Relaxed structures: CaPdF5

The amount of O in CaPdF5 was varied, by putting it in place of one F atom (site 1 of 3) in cells of 42, 28 and 14 atoms. In each cell the atoms and the lattice relaxed.

O substituting for F (site 1 of 3) in CaPdF5 (C2/c), 3.33% O, spin-polarized, relaxed in r2SCAN (doubtful: the cells may be in different spin or electronic states, so their differences needn't come from the stated change):
42
Lattice="-3.5977 0 7.217 5.5915 0 7.2671 4.5946 9.6043 0.0251" pbc="T T T"
Pd 0.002 0.011 0.006
Ca 3.695 6.69 1.829
F 3.695 9.047 1.829
F 1.069 3.282 2.756
F 2.946 5.156 3.432
Pd 2.793 3.195 3.631
F 2.639 1.236 3.813
F 2.624 7.655 3.827
F 4.517 3.104 4.508
F 4.513 9.557 4.504
F 1.896 3.756 5.438
Ca 1.896 6.119 5.438
O 6.491 6.982 5.463
Ca 6.491 9.308 5.463
F 3.907 6.296 6.33
F -0.724 3.104 6.368
F 8.469 9.557 6.421
F 5.795 4.459 7.021
F 1.168 7.655 7.049
F 1.153 1.236 7.063
Pd 0.999 3.195 7.244
Pd 5.639 6.405 7.17
F 0.847 5.156 7.444
F 5.423 8.337 7.439
F 5.44 1.972 7.468
F -1.871 0.082 8.1
F 2.724 3.282 8.12
F 7.336 6.498 8.082
Ca 0.098 0.28 9.046
F 0.098 2.656 9.046
Ca 4.692 3.523 9.071
F 4.692 5.819 9.071
F 2.066 0.082 9.992
F 2.048 6.498 10.061
F 3.945 1.972 10.674
F 3.961 8.337 10.703
Pd 3.79 0.011 10.87
Pd 3.745 6.405 10.973
F 3.589 4.459 11.121
F 5.477 6.296 11.813
F 2.893 0.529 12.68
Ca 2.893 2.887 12.68

O substituting for F (site 1 of 3) in CaPdF5 (C2/c), 3.33% O, spin-polarized, relaxed in PBEsol (doubtful: the cells may be in different spin or electronic states, so their differences needn't come from the stated change):
42
Lattice="-3.5956 0 7.2208 5.5611 0 7.2574 4.5784 9.5644 0.0183" pbc="T T T"
Pd 0.003 0.009 0.006
Ca 3.679 6.661 1.824
F 3.679 9.004 1.824
F 1.054 3.262 2.756
F 2.92 5.138 3.431
Pd 2.777 3.183 3.627
F 2.633 1.229 3.804
F 2.617 7.619 3.817
F 4.5 3.101 4.499
F 4.495 9.526 4.495
F 1.882 3.747 5.434
Ca 1.882 6.095 5.434
O 6.46 6.958 5.452
Ca 6.46 9.266 5.452
F 3.88 6.281 6.321
F -0.737 3.101 6.369
F 8.425 9.526 6.409
F 5.753 4.434 7.015
F 1.13 1.229 7.063
F 1.146 7.619 7.051
Pd 0.986 3.183 7.241
Pd 5.611 6.377 7.157
F 0.843 5.138 7.437
F 5.406 8.309 7.425
F 5.419 1.965 7.456
F -1.869 0.07 8.1
F 2.709 3.262 8.112
F 7.307 6.458 8.065
Ca 0.084 0.283 9.044
F 0.084 2.644 9.044
Ca 4.662 3.506 9.063
F 4.662 5.801 9.063
F 2.037 0.07 9.989
F 2.018 6.458 10.06
F 3.905 1.965 10.67
F 3.919 8.309 10.7
Pd 3.76 0.009 10.862
Pd 3.714 6.377 10.968
F 3.571 4.434 11.111
F 5.445 6.281 11.804
F 2.864 0.528 12.673
Ca 2.864 2.871 12.673

O substituting for F (site 1 of 3) in CaPdF5 (C2/c), 5% O, spin-polarized, relaxed in r2SCAN (doubtful: the cells may be in different spin or electronic states, so their differences needn't come from the stated change):
28
Lattice="-0.1426 -6.513 0.0008 -0.9949 3.2341 -6.964 8.9154 0.2 0.1746" pbc="T T T"
F -0.409 1.092 -6.859
Pd 3.354 0.123 -6.816
F 3.023 2.111 -6.794
F 0.275 -2.752 -5.793
F 4.811 0.472 -5.618
F 6.597 -3.739 -5.45
F 2.118 -0.536 -5.156
Ca 2.369 -2.882 -5.144
Ca 7.014 0.432 -5.14
F 4.24 -3.014 -3.991
F -0.188 0.177 -3.821
F 6.204 -1.139 -3.656
F 1.683 -4.557 -3.621
Pd 6.086 -3.093 -3.432
Pd 1.631 0.05 -3.256
F 6.086 1.464 -3.141
F 1.47 -1.86 -3.019
F 7.927 -3.178 -2.884
F 3.485 -0.084 -2.768
Ca 0.705 -3.55 -1.61
Ca 5.389 -0.143 -1.608
F 5.528 -2.524 -1.475
O 1.297 0.63 -1.454
F 7.558 -0.431 -1.194
F 2.904 -3.461 -1.063
Pd 0.06 -0.047 -0.152
F 4.708 -5.104 0.085
F 8.166 -4.26 0.097

O substituting for F (site 1 of 3) in CaPdF5 (C2/c), 5% O, spin-polarized, relaxed in PBEsol (doubtful: the cells may be in different spin or electronic states, so their differences needn't come from the stated change):
28
Lattice="-0.0328 -6.5088 -0.0029 -1.0492 3.2459 -7.0405 9.068 0.0463 0.1525" pbc="T T T"
Pd 3.432 0.086 -6.896
F 3.351 2.057 -6.771
F 7.81 -1.224 -6.695
F 0.54 -3.304 -6.008
F 5.097 0.131 -5.925
F 6.927 -3.819 -5.436
Ca 2.512 -2.919 -5.179
F 2.278 -0.578 -5.152
Ca 7.16 0.349 -5.174
F 4.471 -3.031 -4.221
F -0.14 0.145 -3.967
F 1.862 -4.561 -3.623
F 6.39 -1.211 -3.603
Pd 6.245 -3.165 -3.48
Pd 1.662 -0.019 -3.296
F 6.086 1.388 -3.277
F 1.507 -1.994 -3.169
F 8.016 -3.304 -2.742
F 3.501 -0.187 -2.703
Ca 0.819 -3.622 -1.71
Ca 5.418 -0.198 -1.658
F 5.477 -2.768 -1.621
O 1.251 0.587 -1.514
F 7.52 -0.02 -1.081
F 2.826 -3.202 -0.828
F 0.155 -2.092 -0.226
F 4.624 -5.135 -0.051
Pd 0.065 -0.043 -0.142

O substituting for F (site 1 of 3) in CaPdF5 (C2/c), 10% O, spin-polarized, relaxed in r2SCAN (doubtful: the cells may be in different spin or electronic states, so their differences needn't come from the stated change):
14
Lattice="4.2627 -3.1674 0.1655 4.4647 3.4429 0.171 1.0688 -3.2645 6.8019" pbc="T T T"
F 5.005 1.31 0.266
F 5.652 -2.563 1.359
F 7.537 -0.344 1.792
Ca 3.523 0.414 1.761
F 2.817 -1.301 3.208
F 5.253 0.369 3.213
Pd 2.624 -3.205 3.56
F 4.483 -3.348 3.989
F 6.91 -1.675 3.991
Ca 6.245 -3.424 5.398
O 2.344 -2.64 5.369
F 4.188 -0.453 5.664
F 4.788 -4.335 6.905
Pd 5.582 0.166 6.868

O substituting for F (site 1 of 3) in CaPdF5 (C2/c), 10% O, spin-polarized, relaxed in PBEsol (doubtful: the cells may be in different spin or electronic states, so their differences needn't come from the stated change):
14
Lattice="4.3608 -3.2305 0.1494 4.4786 3.3913 0.1449 1.0941 -3.295 6.7857" pbc="T T T"
F 3.886 -1.148 0.154
F 4.951 1.273 0.168
F 5.815 -2.776 1.322
F 7.662 -0.457 1.759
Ca 3.571 0.379 1.752
F 5.336 0.244 3.13
F 2.84 -1.337 3.199
Pd 2.683 -3.251 3.544
F 7.021 -1.782 3.936
F 4.535 -3.368 4.016
Ca 6.335 -3.538 5.344
O 2.362 -2.674 5.352
F 4.164 -0.386 5.647
Pd 5.621 0.087 6.826
